Relaxed structures from a DFT study of one Pt atom on free-standing monolayer 1H-MoSe2 with a vacancy of one Mo and all its six Se neighbours

They can include metastable forms and reference structures, such as a clean host or a free molecule. Learned potentials proposed many of the starting structures, and made any amorphous part.

A slab (Mo26PtSe48), relaxed in r2SCAN+rVV10:
75
Lattice="14.8664 8.5831 0 -14.8664 8.5831 0 0 0 17" pbc="T T F"
Se -3.073 1.858 6.843
Se -1.612 4.655 6.842
Se -8.282 4.782 6.849
Se -0.001 7.604 6.849
Se 3.225 13.444 6.842
Se 0.072 13.577 6.843
Se 2.97 1.716 6.902
Se 1.595 4.627 6.852
Se -4.943 4.744 6.855
Se 4.927 4.706 6.862
Se 8.317 4.802 6.858
Se -6.641 7.644 6.853
Se -3.298 7.617 6.853
Se 3.299 7.594 6.852
Se 6.644 7.627 6.853
Se -10.063 7.652 6.852
Se 10.101 7.707 6.878
Se -8.329 10.498 6.862
Se -4.94 10.524 6.853
Se -1.625 10.535 6.851
Se 1.636 10.515 6.855
Se 4.947 10.503 6.853
Se 8.31 10.492 6.851
Se -3.142 13.478 6.878
Mo -4.875 2.831 8.5
Mo -1.387 2.79 8.5
Mo 1.306 2.771 8.5
Mo 4.825 2.787 8.5
Mo -6.616 5.721 8.5
Mo -3.286 5.683 8.5
Mo -0.01 5.667 8.5
Mo 3.277 5.66 8.5
Mo 6.621 5.709 8.5
Mo 10.016 5.783 8.5
Mo -11.814 8.33 8.5
Pt 14.364 8.293 8.5
Mo -8.327 8.592 8.5
Mo -4.96 8.594 8.5
Mo -1.641 8.595 8.5
Mo 1.646 8.577 8.5
Mo 4.962 8.575 8.5
Mo 8.329 8.594 8.5
Mo 11.853 8.624 8.5
Mo 6.623 11.449 8.5
Mo -6.613 11.463 8.5
Mo -3.26 11.5 8.5
Mo 0.013 11.53 8.5
Mo 3.277 11.48 8.5
Mo 4.902 14.325 8.5
Mo -1.473 14.537 8.5
Mo 1.722 14.572 8.5
Se 2.97 1.716 10.098
Se 1.595 4.627 10.148
Se -4.943 4.744 10.145
Se 4.927 4.706 10.137
Se 8.317 4.802 10.142
Se -6.641 7.644 10.147
Se -3.298 7.617 10.147
Se 3.299 7.594 10.147
Se 6.644 7.627 10.146
Se -10.063 7.652 10.148
Se 10.101 7.707 10.122
Se -8.329 10.498 10.137
Se -4.94 10.524 10.146
Se -1.625 10.535 10.148
Se 1.636 10.515 10.145
Se 4.947 10.503 10.147
Se 8.31 10.492 10.148
Se -3.142 13.478 10.122
Se -3.073 1.858 10.157
Se -1.612 4.655 10.158
Se -8.282 4.782 10.151
Se -0.001 7.604 10.151
Se 3.225 13.444 10.158
Se 0.072 13.577 10.157

A slab (Mo26PtSe48), relaxed in r2SCAN+rVV10:
75
Lattice="14.8664 8.5831 0 -14.8664 8.5831 0 0 0 17" pbc="T T F"
Se -3.039 1.757 6.842
Se 3.04 1.755 6.841
Se 0.002 13.659 6.842
Se -1.595 4.574 6.879
Se 1.597 4.572 6.88
Se -4.922 4.717 6.855
Se 4.924 4.716 6.855
Se -8.294 4.79 6.853
Se 8.296 4.791 6.853
Se -6.641 7.633 6.859
Se -3.287 7.599 6.859
Se 0.001 7.589 6.853
Se 3.29 7.599 6.859
Se 6.644 7.633 6.859
Se -10.108 7.68 6.879
Se 10.111 7.68 6.879
Se -8.321 10.491 6.855
Se -4.935 10.521 6.859
Se -1.62 10.547 6.855
Se 1.623 10.546 6.855
Se 4.937 10.521 6.859
Se 8.323 10.49 6.855
Se -3.161 13.499 6.879
Se 3.164 13.499 6.879
Pt -0.003 0.004 8.5
Mo -1.393 2.607 8.5
Mo 1.395 2.603 8.5
Mo -4.842 2.798 8.5
Mo 4.844 2.797 8.5
Mo -3.272 5.65 8.5
Mo 0.001 5.639 8.5
Mo 3.274 5.649 8.5
Mo -6.609 5.704 8.5
Mo 6.611 5.704 8.5
Mo -9.982 5.765 8.5
Mo 9.985 5.766 8.5
Mo -11.913 8.488 8.5
Mo 11.916 8.49 8.5
Mo -8.337 8.595 8.5
Mo -4.954 8.584 8.5
Mo -1.632 8.592 8.5
Mo 1.635 8.592 8.5
Mo 4.957 8.584 8.5
Mo 8.34 8.595 8.5
Mo -6.622 11.457 8.5
Mo -3.254 11.509 8.5
Mo 3.257 11.509 8.5
Mo 6.624 11.457 8.5
Mo 0.001 11.575 8.5
Mo -1.558 14.658 8.5
Mo 1.562 14.66 8.5
Se -1.595 4.574 10.121
Se 1.597 4.572 10.12
Se -4.922 4.717 10.145
Se 4.924 4.716 10.145
Se -8.293 4.79 10.147
Se 8.296 4.791 10.147
Se -6.641 7.633 10.141
Se -3.287 7.599 10.141
Se 0.001 7.589 10.147
Se 3.29 7.599 10.141
Se 6.644 7.633 10.141
Se -10.108 7.68 10.121
Se 10.111 7.68 10.121
Se -8.321 10.491 10.145
Se -4.935 10.521 10.141
Se -1.62 10.547 10.145
Se 1.623 10.546 10.145
Se 4.937 10.521 10.141
Se 8.323 10.49 10.145
Se -3.161 13.499 10.121
Se 3.164 13.499 10.121
Se -3.039 1.757 10.158
Se 3.04 1.755 10.159
Se 0.002 13.659 10.158
